Relaxed point defects in SnO2 (Pbcn)

Each is one defect in a periodic cell, named by the atoms that it adds and removes. Nearby atoms may have rearranged, and its site needn't be the most stable one. Unless it was free, the lattice is the bulk crystal's, which may come from another functional.

O in place of one Sn atom (O65Sn31, charge -2), loosely relaxed in r2SCAN:
96
Lattice="9.4267 5.7589 0 9.4267 -5.7589 0 0 5.7589 -10.5757" pbc="T T T"
O 18.032 5.967 -10.296
O 3.461 4.423 -9.678
O 8.118 4.396 -9.732
O 12.798 4.44 -9.712
O 17.488 4.679 -9.684
O 13.083 7.345 -9.711
O 3.784 7.383 -9.716
O 8.414 7.396 -9.715
O 8.191 1.367 -9.536
O 6.002 3.112 -8.839
O 10.664 3.176 -8.842
O 15.518 3.158 -8.833
O 5.847 6.004 -8.832
O 10.484 6.016 -8.821
O 15.152 5.994 -8.803
O 10.724 8.895 -8.801
O 10.745 0.407 -8.705
Sn 7.108 4.666 -7.951
Sn 11.779 4.699 -7.954
Sn 9.55 1.74 -7.925
Sn 4.684 1.836 -7.948
Sn 14.195 1.829 -7.946
Sn 2.361 4.728 -7.945
Sn 16.466 4.755 -7.87
Sn 9.438 7.604 -7.934
O 8.169 3.05 -7.121
O 12.862 3.109 -7.073
O 3.725 5.989 -7.06
O 8.37 5.997 -7.074
O 8.389 0.218 -7.008
O 3.436 3.134 -7.04
O 17.575 3.152 -7.041
O 13.051 6.012 -7.041
O 5.748 1.559 -6.183
O 15.201 1.58 -6.173
O 6.092 4.425 -6.18
O 10.787 4.448 -6.183
O 10.458 7.318 -6.173
O 10.777 -1.321 -6.141
O 10.444 1.58 -6.082
O 15.449 4.445 -6.135
Sn 4.697 0.029 -5.271
Sn 9.457 -0.025 -5.253
Sn 2.361 2.867 -5.282
Sn 7.133 2.851 -5.317
Sn 11.792 2.884 -5.281
Sn 16.513 2.879 -5.268
Sn 4.729 5.747 -5.315
Sn 9.435 5.739 -5.298
O 8.504 4.106 -4.501
O 8.409 -1.582 -4.383
O 3.375 1.31 -4.385
O 8.092 1.263 -4.417
O 12.825 1.309 -4.433
O 3.698 4.178 -4.442
O 13.132 4.188 -4.424
O 8.103 7.06 -4.446
O 15.168 -0.231 -3.573
O 1.277 2.639 -3.55
O 10.505 5.538 -3.561
O 5.801 -0.255 -3.541
O 10.509 -0.256 -3.5
O 6.041 2.64 -3.549
O 10.74 2.64 -3.528
O 15.453 2.624 -3.516
Sn 16.526 0.994 -2.651
Sn 4.73 3.937 -2.673
Sn 14.148 3.928 -2.652
Sn 9.448 -1.856 -2.608
Sn 7.078 1.047 -2.643
Sn 2.312 1.053 -2.577
Sn 11.794 1.073 -2.65
Sn 9.466 3.987 -2.582
O 8.062 5.226 -1.98
O 8.337 -0.282 -1.755
O 3.689 -0.236 -1.776
O 13.068 -0.248 -1.784
O 8.207 2.548 -1.752
O 12.932 2.591 -1.761
O 3.476 2.65 -1.788
O 8.151 -3.168 -1.737
O 10.565 4.186 -0.969
O 10.744 -4.348 -0.907
O 15.12 -1.569 -0.859
O 5.763 -1.545 -0.895
O 10.472 -1.523 -0.874
O 6.065 1.327 -0.874
O 10.793 1.289 -0.87
O 15.449 1.303 -0.886
Sn 7.103 2.955 -0.08
Sn 7.028 -2.891 -0.044
Sn 11.765 -2.921 -0.011
Sn 4.719 0.014 -0.004
Sn 9.43 0.026 -0.017
Sn 14.092 0.017 -0.018
Sn 11.753 2.952 -0.04

O in place of one Sn atom (O65Sn31, charge -4), loosely relaxed in r2SCAN:
96
Lattice="9.4267 5.7589 0 9.4267 -5.7589 0 0 5.7589 -10.5757" pbc="T T T"
Sn 11.776 2.849 -10.574
Sn 9.437 5.773 -10.573
Sn 14.141 5.788 -10.57
Sn 7.143 8.693 -10.562
Sn 7.078 2.856 -10.534
Sn 4.737 5.767 -10.549
O 3.449 4.425 -9.668
O 8.088 4.485 -9.705
O 12.812 4.452 -9.708
O 3.74 7.342 -9.698
O 8.395 7.274 -9.658
O 13.073 7.33 -9.68
O 8.202 1.585 -9.586
O 8.177 10.048 -9.578
O 15.391 3.12 -8.791
O 5.926 3.195 -8.795
O 10.701 3.172 -8.825
O 5.821 6.006 -8.787
O 10.507 6.01 -8.798
O 15.172 6.004 -8.795
O 10.768 8.844 -8.771
O 10.703 0.368 -8.721
Sn 9.43 1.72 -8.072
Sn 16.543 4.704 -7.979
Sn 4.704 1.842 -7.932
Sn 14.156 1.817 -7.92
Sn 2.342 4.727 -7.94
Sn 7.105 4.683 -7.92
Sn 11.787 4.698 -7.944
Sn 9.432 7.594 -7.923
O 8.158 3.089 -7.086
O 8.357 0.222 -7.012
O 3.447 3.142 -7.016
O 12.863 3.121 -7.043
O 17.582 3.101 -6.997
O 3.699 5.985 -7.028
O 8.372 5.999 -7.019
O 13.06 6.017 -7.034
O 10.413 1.601 -6.155
O 15.485 4.461 -6.172
O 10.78 -1.324 -6.129
O 5.732 1.582 -6.146
O 15.187 1.575 -6.147
O 6.102 4.45 -6.122
O 10.814 4.488 -6.149
O 10.457 7.318 -6.141
Sn 4.717 -0.004 -5.283
Sn 9.454 0.005 -5.291
Sn 7.151 2.846 -5.311
Sn 2.378 2.865 -5.273
Sn 11.771 2.868 -5.307
Sn 16.51 2.895 -5.274
Sn 4.733 5.753 -5.289
Sn 9.425 5.746 -5.245
O 8.578 4.043 -4.519
O 8.422 -1.561 -4.4
O 3.386 1.294 -4.38
O 8.094 1.261 -4.399
O 12.811 1.3 -4.438
O 3.72 4.175 -4.409
O 13.126 4.18 -4.41
O 8.086 7.074 -4.38
O 10.742 2.571 -3.553
O 15.406 2.656 -3.552
O 10.528 -0.251 -3.525
O 5.805 -0.235 -3.526
O 15.133 -0.149 -3.515
O 1.293 2.65 -3.543
O 6.075 2.668 -3.524
O 10.502 5.526 -3.509
Sn 9.454 -1.822 -2.623
Sn 11.821 1.048 -2.639
Sn 2.329 1.063 -2.567
Sn 7.088 1.065 -2.61
Sn 16.477 1.115 -2.578
Sn 9.547 3.874 -2.572
Sn 14.157 3.949 -2.618
Sn 4.774 3.957 -2.635
O 7.926 4.987 -2.353
O 8.052 -2.982 -1.793
O 3.701 -0.22 -1.756
O 8.379 -0.24 -1.763
O 12.889 2.622 -1.78
O 3.507 2.662 -1.78
O 13.066 -0.259 -1.749
O 8.254 2.496 -1.693
O 17.566 0.151 -1.16
O 10.613 4.185 -0.973
O 10.757 -4.311 -0.922
O 5.777 -1.525 -0.863
O 10.483 -1.513 -0.877
O 10.802 1.288 -0.865
O 15.267 1.479 -0.908
O 15.164 -1.547 -0.84
O 6.066 1.345 -0.845
Sn 11.77 2.933 -0.012

O in place of one Sn atom (O65Sn31, charge +3, atomic moments summing to 2.5 μB), loosely relaxed in r2SCAN:
96
Lattice="9.4267 5.7589 0 9.4267 -5.7589 0 0 5.7589 -10.5757" pbc="T T T"
Sn 14.128 5.751 -10.569
Sn 9.462 11.44 -10.539
O 8.308 1.532 -9.836
O 8.113 4.444 -9.706
O 3.384 4.452 -9.705
O 3.576 7.331 -9.675
O 8.37 7.296 -9.678
O 13.131 7.316 -9.672
O 8.082 10.174 -9.71
O 12.697 4.41 -9.638
O 5.695 6.066 -8.857
O 6.12 3.142 -8.755
O 15.375 3.144 -8.827
O 10.498 6.01 -8.811
O 15.256 6.033 -8.839
O 10.729 8.866 -8.825
O 10.413 0.184 -8.731
O 10.257 3.187 -8.618
Sn 7.027 4.875 -8.02
Sn 4.775 1.864 -7.932
Sn 14.081 1.867 -7.934
O 9.422 2.472 -7.924
Sn 2.367 4.678 -7.925
Sn 16.497 4.674 -7.939
Sn 9.431 7.607 -7.932
Sn 11.83 4.875 -7.844
O 8.574 3.19 -7.24
O 8.461 0.169 -7.139
O 12.731 3.141 -7.111
O 8.363 6.008 -7.057
O 13.027 0.279 -7.025
O 3.485 3.144 -7.037
O 17.554 3.099 -7.037
O 13.163 6.065 -7.007
O 10.779 -1.343 -6.157
O 5.856 1.571 -6.192
O 15.152 1.557 -6.193
O 6.159 4.413 -6.225
O 10.742 4.444 -6.162
O 15.478 4.453 -6.16
O 10.489 7.294 -6.186
O 10.53 1.545 -6.005
Sn 9.398 -0.081 -5.325
Sn 2.38 2.86 -5.291
Sn 16.483 2.859 -5.284
Sn 4.727 5.753 -5.296
Sn 9.419 5.782 -5.282
Sn 4.798 0.045 -5.247
Sn 7.014 2.883 -5.177
Sn 11.856 2.937 -5.236
O 8.103 1.292 -4.455
O 8.435 4.134 -4.48
O 8.383 -1.6 -4.398
O 3.411 1.31 -4.415
O 12.858 1.329 -4.389
O 3.726 4.179 -4.436
O 13.153 4.233 -4.418
O 8.087 7.05 -4.407
O 10.704 2.609 -3.552
O 5.821 5.455 -3.554
O 10.499 5.463 -3.555
O 5.823 -0.277 -3.503
O 10.492 -0.288 -3.532
O 1.287 2.596 -3.529
O 5.977 2.579 -3.488
O 15.427 2.6 -3.523
Sn 2.337 1.011 -2.673
Sn 11.781 1.017 -2.658
Sn 9.434 -1.852 -2.647
Sn 7.095 1.013 -2.619
Sn 16.501 1.016 -2.631
Sn 4.716 3.931 -2.645
Sn 9.423 3.908 -2.642
Sn 14.142 3.902 -2.646
O 3.611 -0.276 -1.787
O 3.457 2.577 -1.805
O 8.146 2.595 -1.76
O 12.853 2.605 -1.768
O 8.365 5.472 -1.757
O 8.149 -3.149 -1.741
O 8.358 -0.295 -1.735
O 13.036 -0.304 -1.736
O 15.131 -1.582 -0.853
O 5.702 -1.529 -0.872
O 6.022 1.308 -0.876
O 10.772 1.291 -0.88
O 15.426 1.326 -0.899
O 10.476 4.162 -0.892
O 10.751 -4.463 -0.839
O 10.421 -1.626 -0.809
Sn 11.846 -2.878 -0.117
Sn 7 -2.825 -0.053
Sn 4.635 0.045 -0.042
Sn 9.438 0.024 -0.007
Sn 7.052 2.859 0.001
Sn 11.8 2.862 -0.005

O in place of one Sn atom (O65Sn31, charge +1, atomic moments summing to 0.8 μB), loosely relaxed in r2SCAN:
96
Lattice="9.4267 5.7589 0 9.4267 -5.7589 0 0 5.7589 -10.5757" pbc="T T T"
Sn 14.12 5.747 -10.568
Sn 11.78 8.639 -10.573
Sn 9.4 -0.001 -10.508
O 8.268 1.514 -9.775
O 3.381 4.451 -9.689
O 8.086 4.479 -9.742
O 3.597 7.318 -9.676
O 8.385 7.306 -9.692
O 13.118 7.318 -9.686
O 8.072 10.16 -9.717
O 12.68 4.401 -9.649
O 5.748 6.062 -8.858
O 6.073 3.15 -8.779
O 15.376 3.132 -8.831
O 10.495 6.003 -8.811
O 15.183 5.983 -8.818
O 10.745 8.848 -8.804
O 10.39 0.149 -8.723
O 10.305 3.191 -8.624
Sn 16.498 4.683 -7.955
Sn 7.063 4.815 -8.016
Sn 4.758 1.847 -7.938
Sn 14.097 1.85 -7.926
O 9.419 2.429 -7.928
Sn 2.356 4.692 -7.908
Sn 9.432 7.595 -7.931
Sn 11.793 4.811 -7.845
O 8.519 3.197 -7.227
O 8.458 0.145 -7.14
O 12.776 3.145 -7.094
O 17.54 3.087 -7.063
O 8.363 6.007 -7.055
O 3.479 3.132 -7.037
O 3.679 5.983 -7.049
O 13.11 6.06 -7.01
O 10.784 -1.36 -6.152
O 5.832 1.556 -6.191
O 15.167 1.564 -6.179
O 6.175 4.405 -6.213
O 15.475 4.449 -6.176
O 10.474 7.305 -6.171
O 10.567 1.534 -6.086
O 10.771 4.476 -6.122
Sn 9.483 0.022 -5.357
Sn 4.757 0.007 -5.27
Sn 2.38 2.856 -5.289
Sn 11.783 2.875 -5.26
Sn 16.508 2.884 -5.291
Sn 4.737 5.754 -5.295
Sn 9.423 5.77 -5.279
Sn 7.066 2.859 -5.225
O 8.42 -1.552 -4.45
O 3.411 1.303 -4.404
O 8.095 1.286 -4.446
O 12.86 1.314 -4.385
O 3.733 4.172 -4.434
O 8.429 4.15 -4.447
O 13.13 4.187 -4.429
O 8.094 7.062 -4.417
O 5.804 -0.275 -3.519
O 10.516 -0.266 -3.532
O 1.3 2.614 -3.526
O 5.988 2.6 -3.514
O 10.726 2.644 -3.483
O 15.427 2.612 -3.54
O 5.816 5.478 -3.544
O 10.481 5.5 -3.522
Sn 9.428 -1.825 -2.679
Sn 2.345 1.025 -2.653
Sn 11.786 1.045 -2.65
Sn 14.137 3.904 -2.65
Sn 7.085 1.028 -2.642
Sn 16.506 1.046 -2.64
Sn 4.717 3.929 -2.647
Sn 9.428 3.929 -2.614
O 8.136 -3.116 -1.793
O 3.622 -0.276 -1.772
O 8.372 -0.258 -1.765
O 3.446 2.597 -1.781
O 8.132 2.612 -1.761
O 13.045 -0.285 -1.741
O 12.868 2.608 -1.742
O 8.347 5.496 -1.747
O 5.72 -1.564 -0.872
O 15.126 -1.589 -0.857
O 6.018 1.302 -0.889
O 10.768 1.299 -0.871
O 15.442 1.311 -0.89
O 10.76 -4.471 -0.842
O 10.424 -1.615 -0.838
O 10.445 4.197 -0.846
Sn 11.8 -2.898 -0.075
Sn 7.06 -2.859 -0.034
Sn 4.67 0.008 -0.021
Sn 9.436 0.014 -0.012
Sn 7.05 2.852 -0.001

O in place of one Sn atom (O65Sn31, charge -1, atomic moments summing to 0.9 μB), loosely relaxed in r2SCAN:
96
Lattice="9.4267 5.7589 0 9.4267 -5.7589 0 0 5.7589 -10.5757" pbc="T T T"
O 18.165 5.862 -10.282
O 3.457 4.415 -9.67
O 8.127 4.382 -9.732
O 12.796 4.434 -9.711
O 17.524 4.666 -9.702
O 13.089 7.34 -9.711
O 3.771 7.377 -9.708
O 8.412 7.384 -9.718
O 8.246 1.286 -9.627
O 6.038 3.084 -8.84
O 10.666 3.163 -8.842
O 15.522 3.167 -8.838
O 5.844 6.003 -8.839
O 10.483 6.013 -8.82
O 15.17 5.994 -8.813
O 10.716 8.897 -8.803
O 10.685 0.369 -8.729
Sn 7.11 4.672 -7.955
Sn 4.686 1.833 -7.948
Sn 9.546 1.756 -7.915
Sn 14.191 1.829 -7.944
Sn 2.362 4.719 -7.941
Sn 11.776 4.699 -7.949
Sn 16.456 4.76 -7.857
Sn 9.438 7.601 -7.932
O 8.18 3.062 -7.105
O 12.863 3.113 -7.074
O 17.572 3.159 -7.051
O 3.712 5.994 -7.062
O 8.367 5.999 -7.065
O 8.385 0.232 -7.022
O 3.439 3.134 -7.04
O 13.053 6.011 -7.046
O 5.753 1.558 -6.188
O 15.201 1.577 -6.175
O 6.089 4.425 -6.187
O 10.771 4.438 -6.177
O 10.454 7.32 -6.169
O 10.773 -1.322 -6.147
O 10.469 1.563 -6.102
O 15.442 4.445 -6.134
Sn 4.69 0.035 -5.272
Sn 9.458 -0.022 -5.258
Sn 2.361 2.871 -5.282
Sn 7.122 2.86 -5.308
Sn 11.801 2.882 -5.284
Sn 16.512 2.886 -5.276
Sn 4.731 5.747 -5.314
Sn 9.436 5.745 -5.29
O 8.406 -1.573 -4.387
O 3.367 1.313 -4.382
O 8.103 1.28 -4.423
O 12.836 1.311 -4.426
O 3.704 4.186 -4.439
O 8.453 4.155 -4.428
O 13.119 4.198 -4.426
O 8.1 7.069 -4.432
O 15.202 -0.248 -3.565
O 1.28 2.643 -3.55
O 6.028 2.63 -3.554
O 5.793 -0.253 -3.544
O 10.512 -0.254 -3.508
O 10.734 2.633 -3.538
O 15.436 2.639 -3.528
O 10.492 5.538 -3.545
Sn 7.078 1.043 -2.657
Sn 16.493 1.044 -2.663
Sn 4.728 3.931 -2.669
Sn 14.13 3.939 -2.656
Sn 9.454 -1.848 -2.615
Sn 2.308 1.062 -2.573
Sn 11.796 1.068 -2.649
Sn 9.492 3.974 -2.572
O 8.123 5.329 -1.873
O 8.341 -0.27 -1.757
O 3.667 -0.242 -1.771
O 13.081 -0.247 -1.785
O 3.486 2.647 -1.78
O 8.169 2.594 -1.767
O 12.918 2.596 -1.762
O 8.143 -3.152 -1.745
O 10.737 -4.346 -0.905
O 15.152 -1.561 -0.864
O 5.748 -1.538 -0.901
O 10.476 -1.52 -0.88
O 6.052 1.306 -0.889
O 10.784 1.295 -0.877
O 15.449 1.309 -0.884
O 10.539 4.186 -0.936
Sn 7.019 -2.867 -0.065
Sn 7.069 2.892 -0.072
Sn 11.764 -2.918 -0.02
Sn 4.698 0.01 -0.004
Sn 9.439 0.02 -0.017
Sn 14.094 0.009 -0.014
Sn 11.754 2.942 -0.036

O in place of one Sn atom (O65Sn31, charge -3, atomic moments summing to 0.9 μB), loosely relaxed in r2SCAN:
96
Lattice="9.4267 5.7589 0 9.4267 -5.7589 0 0 5.7589 -10.5757" pbc="T T T"
Sn 11.753 2.816 -10.566
Sn 7.094 2.829 -10.534
Sn 4.744 5.728 -10.547
Sn 7.092 8.653 -10.546
O 3.438 4.411 -9.677
O 12.796 4.428 -9.721
O 8.083 4.475 -9.717
O 3.739 7.32 -9.714
O 8.406 7.286 -9.691
O 13.094 7.323 -9.716
O 8.092 10.106 -9.665
O 8.151 1.618 -9.446
O 15.379 3.116 -8.791
O 5.924 3.193 -8.805
O 10.689 3.174 -8.823
O 5.824 6 -8.795
O 10.508 6.008 -8.811
O 15.144 5.993 -8.804
O 10.748 8.851 -8.8
O 10.685 0.382 -8.728
Sn 9.449 1.739 -8.005
Sn 2.321 4.729 -7.956
Sn 16.54 4.731 -8
Sn 4.695 1.843 -7.944
Sn 14.142 1.805 -7.93
Sn 7.103 4.67 -7.925
Sn 11.782 4.694 -7.945
Sn 9.435 7.588 -7.939
O 12.853 3.117 -7.051
O 8.357 0.22 -6.998
O 3.428 3.138 -7.036
O 8.189 3.134 -7.01
O 17.582 3.116 -7.046
O 3.684 5.98 -7.038
O 8.366 6.001 -7.035
O 13.045 6.019 -7.041
O 5.733 1.583 -6.162
O 15.176 1.569 -6.157
O 15.478 4.468 -6.198
O 10.451 7.316 -6.158
O 10.767 -1.327 -6.139
O 10.427 1.588 -6.132
O 6.082 4.444 -6.138
O 10.782 4.463 -6.149
Sn 4.717 0.004 -5.297
Sn 9.446 -0.004 -5.283
Sn 2.367 2.863 -5.29
Sn 7.122 2.865 -5.288
Sn 11.785 2.864 -5.305
Sn 16.505 2.908 -5.326
Sn 4.724 5.74 -5.304
Sn 9.425 5.749 -5.269
O 8.403 -1.567 -4.403
O 3.38 1.295 -4.393
O 8.107 1.293 -4.394
O 12.825 1.295 -4.43
O 3.704 4.177 -4.418
O 8.438 4.172 -4.367
O 13.116 4.191 -4.421
O 8.078 7.086 -4.423
O 1.287 2.641 -3.556
O 10.735 2.584 -3.561
O 15.384 2.672 -3.593
O 10.518 -0.261 -3.524
O 5.804 -0.243 -3.541
O 15.198 -0.236 -3.544
O 6.023 2.634 -3.538
O 10.49 5.526 -3.524
Sn 16.408 1.143 -2.685
Sn 9.442 -1.843 -2.633
Sn 11.807 1.045 -2.648
Sn 2.337 1.055 -2.589
Sn 7.079 1.061 -2.627
Sn 4.732 3.926 -2.646
Sn 9.528 3.892 -2.584
Sn 14.138 3.957 -2.635
O 8.2 5.42 -1.936
O 8.076 -3.088 -1.801
O 13.078 -0.258 -1.773
O 3.704 -0.226 -1.758
O 8.369 -0.245 -1.773
O 3.484 2.642 -1.77
O 8.156 2.619 -1.752
O 12.926 2.583 -1.781
O 10.737 -4.33 -0.95
O 10.641 4.159 -1.016
O 5.771 -1.584 -0.875
O 15.177 -1.558 -0.883
O 10.462 -1.544 -0.883
O 6.07 1.306 -0.853
O 10.781 1.281 -0.884
O 15.422 1.327 -0.904
O 18.078 0.231 -0.734
Sn 9.437 -0.005 -0.002
Sn 14.128 -0.011 -0.002
Sn 11.775 2.914 -0.027

Sn in place of one O atom (O63Sn33, charge +2), loosely relaxed in r2SCAN:
96
Lattice="9.4267 5.7589 0 9.4267 -5.7589 0 0 5.7589 -10.5757" pbc="T T T"
Sn 4.827 5.616 -10.572
Sn 7.129 2.87 -10.548
Sn 14.279 5.876 -10.513
O 8.431 1.526 -9.683
Sn 11.954 1.612 -9.72
O 3.338 4.468 -9.693
O 8.082 4.464 -9.678
O 8.348 7.359 -9.662
O 13.182 7.417 -9.693
O 8.064 10.181 -9.675
O 12.93 4.714 -9.568
O 15.354 3.145 -8.853
O 10.589 0.268 -8.836
O 5.993 3.163 -8.817
O 5.799 6.025 -8.806
O 10.453 5.983 -8.832
O 15.329 6.095 -8.781
O 10.705 8.873 -8.799
O 10.733 3.022 -8.678
Sn 4.735 1.838 -7.89
Sn 9.345 1.826 -7.86
Sn 14.211 1.815 -7.853
Sn 2.374 4.597 -7.859
Sn 7.069 4.711 -7.899
Sn 11.76 4.724 -7.901
Sn 16.477 4.687 -7.904
Sn 9.428 7.562 -7.905
O 8.394 0.194 -7.055
O 17.535 3.098 -7.065
O 3.447 3.098 -6.976
O 8.12 3.143 -7.03
O 12.874 3.115 -7.039
O 3.626 5.985 -7.047
O 8.348 6.004 -7.016
O 13.077 6.009 -7.042
O 5.772 1.527 -6.154
O 10.459 1.535 -6.155
O 15.434 4.394 -6.175
O 10.747 -1.35 -6.127
O 15.194 1.514 -6.131
O 6.024 4.424 -6.148
O 10.748 4.427 -6.148
O 10.452 7.316 -6.139
Sn 9.441 -0.007 -5.27
Sn 7.088 2.853 -5.301
Sn 11.775 2.859 -5.287
Sn 16.499 2.861 -5.294
Sn 4.683 5.731 -5.293
Sn 9.433 5.744 -5.269
Sn 14.127 5.731 -5.296
Sn 2.346 2.846 -5.221
O 8.37 -1.565 -4.446
O 3.352 1.249 -4.426
O 8.115 1.294 -4.417
O 12.804 1.288 -4.394
O 3.686 4.189 -4.401
O 8.376 4.19 -4.409
O 13.098 4.158 -4.411
O 8.134 7.088 -4.406
O 6.044 2.59 -3.579
O 5.759 -0.28 -3.541
O 10.483 -0.28 -3.51
O 15.187 -0.199 -3.517
O 10.691 2.602 -3.538
O 15.451 2.62 -3.531
O 10.479 5.472 -3.503
O 1.293 2.626 -3.441
Sn 9.331 -1.834 -2.689
Sn 7.033 1.025 -2.672
Sn 11.741 1.05 -2.652
Sn 16.533 1.061 -2.667
Sn 4.857 3.922 -2.738
Sn 9.4 3.881 -2.657
Sn 14.135 3.882 -2.664
Sn 2.375 0.979 -2.642
O 3.608 2.55 -2.01
O 8.253 -0.268 -1.772
O 8.106 2.59 -1.754
O 12.873 2.555 -1.757
O 8.281 5.436 -1.778
O 8.185 -3.187 -1.732
O 12.959 -0.39 -1.67
O 3.656 -0.326 -1.727
O 5.786 -1.647 -0.906
O 10.247 -1.477 -0.913
O 15.133 -1.547 -0.873
O 5.999 1.303 -0.862
O 10.755 1.282 -0.861
O 15.514 1.336 -0.902
O 10.386 4.1 -0.862
O 1.371 1.089 -0.833
Sn 12.105 -2 -0.607
Sn 9.307 0.08 -0.015
Sn 7.038 2.875 -0.012
Sn 11.776 2.86 -0.001
Sn 9.329 5.677 -0.049

Sn in place of one O atom (O63Sn33, charge +4), loosely relaxed in r2SCAN:
96
Lattice="9.4267 5.7589 0 9.4267 -5.7589 0 0 5.7589 -10.5757" pbc="T T T"
Sn 7.127 2.856 -10.553
Sn 14.291 5.858 -10.525
O 8.426 1.535 -9.681
O 8.041 4.481 -9.685
O 12.912 4.522 -9.657
O 3.33 4.556 -9.709
O 13.157 7.367 -9.699
O 8.069 10.193 -9.681
Sn 11.973 1.428 -9.623
O 8.348 7.372 -9.642
O 10.807 2.985 -8.865
O 15.355 3.163 -8.857
O 10.463 5.954 -8.851
O 10.569 0.224 -8.799
O 5.962 3.179 -8.84
O 5.762 6.062 -8.825
O 15.295 6.065 -8.785
O 10.737 8.851 -8.798
Sn 4.733 1.831 -7.898
Sn 9.354 1.843 -7.887
Sn 7.047 4.723 -7.902
Sn 11.761 4.703 -7.924
Sn 16.502 4.697 -7.899
Sn 9.442 7.557 -7.894
Sn 14.276 1.862 -7.8
Sn 2.382 4.567 -7.831
O 8.396 0.217 -7.057
O 12.847 3.095 -7.082
O 17.546 3.097 -7.064
O 8.122 3.152 -7.055
O 3.637 6.01 -7.08
O 13.073 5.987 -7.064
O 3.459 3.087 -6.953
O 8.345 6.005 -7.028
O 5.771 1.52 -6.164
O 10.469 1.55 -6.193
O 6.009 4.418 -6.156
O 10.724 4.405 -6.191
O 15.421 4.372 -6.192
O 10.769 -1.352 -6.097
O 15.217 1.49 -6.101
O 10.466 7.306 -6.124
Sn 9.449 0.009 -5.282
Sn 7.085 2.854 -5.31
Sn 11.771 2.868 -5.302
Sn 16.514 2.865 -5.291
Sn 4.668 5.718 -5.281
Sn 9.424 5.736 -5.276
Sn 14.131 5.735 -5.298
Sn 2.348 2.835 -5.191
O 8.371 -1.546 -4.462
O 3.388 1.28 -4.355
O 8.12 1.31 -4.42
O 12.787 1.29 -4.413
O 3.68 4.175 -4.35
O 8.366 4.194 -4.408
O 13.083 4.173 -4.43
O 8.157 7.103 -4.397
O 6.022 2.574 -3.574
O 10.676 2.62 -3.558
O 5.769 -0.287 -3.548
O 10.468 -0.28 -3.488
O 15.183 -0.21 -3.517
O 15.449 2.616 -3.543
O 10.482 5.486 -3.499
O 10.77 -3.101 -3.366
Sn 9.288 -1.844 -2.708
Sn 7.045 1.023 -2.682
Sn 11.721 1.088 -2.674
Sn 16.523 1.057 -2.679
Sn 4.875 3.914 -2.714
Sn 9.395 3.895 -2.655
Sn 14.128 3.878 -2.698
Sn 2.365 0.972 -2.603
O 8.257 -0.273 -1.765
O 3.57 2.583 -1.753
O 12.855 2.58 -1.762
O 8.304 5.46 -1.773
O 8.184 -3.202 -1.735
O 3.685 -0.295 -1.714
O 12.962 -0.345 -1.691
O 8.117 2.588 -1.749
O 5.802 -1.681 -0.949
O 15.142 -1.548 -0.873
O 6.008 1.307 -0.867
O 10.762 1.252 -0.854
O 15.515 1.327 -0.905
O 10.419 4.154 -0.869
O 10.148 -1.577 -0.842
O 1.423 1.225 -0.752
Sn 12.008 -1.848 -0.707
Sn 4.906 -0.183 -0.03
Sn 9.271 0.1 -0.007
Sn 7.051 2.884 -0.007
Sn 11.778 2.869 -0.005
Sn 9.328 5.7 -0.039

Sn in place of one O atom (O63Sn33, charge +6), loosely relaxed in r2SCAN:
96
Lattice="9.4267 5.7589 0 9.4267 -5.7589 0 0 5.7589 -10.5757" pbc="T T T"
Sn 9.339 5.787 -10.563
Sn 14.205 5.881 -10.557
Sn 7.084 2.895 -10.531
O 3.894 7.635 -9.913
O 3.07 4.781 -9.731
O 8.366 7.329 -9.66
O 13.132 7.461 -9.68
O 8.137 10.201 -9.717
O 8.445 1.519 -9.624
O 8.075 4.445 -9.624
O 12.891 4.601 -9.548
Sn 11.683 0.999 -9.38
O 15.508 3.189 -8.85
O 10.812 2.754 -8.835
O 5.949 3.192 -8.809
O 10.454 5.931 -8.802
O 5.613 6.029 -8.767
O 15.308 6.055 -8.834
O 10.702 8.868 -8.812
Sn 4.803 1.776 -7.899
Sn 14.241 2.007 -7.933
Sn 16.554 4.72 -7.931
Sn 6.975 4.792 -7.901
Sn 9.401 7.537 -7.891
Sn 9.231 2.006 -7.779
Sn 11.795 4.778 -7.842
Sn 2.461 4.316 -7.74
O 12.46 0.489 -7.567
O 8.606 0.149 -7.193
O 12.845 3.152 -7.061
O 17.588 3.13 -7.048
O 7.999 3.245 -6.992
O 8.286 6.034 -7.011
O 13.117 6.017 -7.012
O 3.579 3.013 -6.848
O 5.843 1.484 -6.164
O 15.075 1.521 -6.175
O 10.395 1.601 -6.155
O 10.678 4.381 -6.2
O 15.47 4.41 -6.21
O 10.811 -1.401 -6.062
O 5.922 4.471 -6.146
O 10.484 7.284 -6.143
Sn 9.469 -0.02 -5.272
Sn 11.772 2.868 -5.287
Sn 16.507 2.883 -5.315
Sn 9.399 5.745 -5.278
Sn 14.172 5.723 -5.264
Sn 7.006 2.886 -5.247
Sn 14.185 0.013 -5.138
Sn 2.348 2.791 -5.106
O 12.745 1.229 -4.46
O 8.109 1.289 -4.462
O 8.394 -1.573 -4.423
O 8.361 4.178 -4.437
O 13.089 4.165 -4.412
O 8.076 7.08 -4.438
O 3.398 1.235 -4.345
O 3.692 4.184 -4.345
O 15.407 2.618 -3.571
O 5.775 -0.304 -3.506
O 10.49 -0.33 -3.497
O 6.014 2.564 -3.521
O 10.724 2.559 -3.541
O 10.458 5.455 -3.504
O 15.163 -0.217 -3.415
O 1.265 2.531 -3.371
Sn 9.353 -1.87 -2.651
Sn 7.114 0.981 -2.698
Sn 16.482 1.117 -2.691
Sn 9.409 3.826 -2.719
Sn 4.818 3.879 -2.654
Sn 14.115 3.876 -2.661
Sn 2.36 0.908 -2.614
Sn 11.743 0.987 -2.64
O 3.494 2.521 -1.877
O 8.179 5.391 -1.931
O 12.861 2.534 -1.756
O 8.165 2.556 -1.779
O 8.214 -3.245 -1.676
O 3.635 -0.33 -1.687
O 8.297 -0.336 -1.73
O 12.916 -0.459 -1.6
O 5.726 -1.638 -0.873
O 6.113 1.307 -0.918
O 10.727 1.27 -0.866
O 15.534 1.322 -0.868
O 10.351 4.206 -0.905
O 10.314 -1.607 -0.817
O 15.094 -1.592 -0.816
O 1.38 1.153 -0.623
Sn 12.112 -2.207 -0.425
Sn 18.52 0.014 -0.261
Sn 4.885 0.001 -0.081
Sn 11.7 2.886 -0.069
Sn 7.105 2.884 -0.045
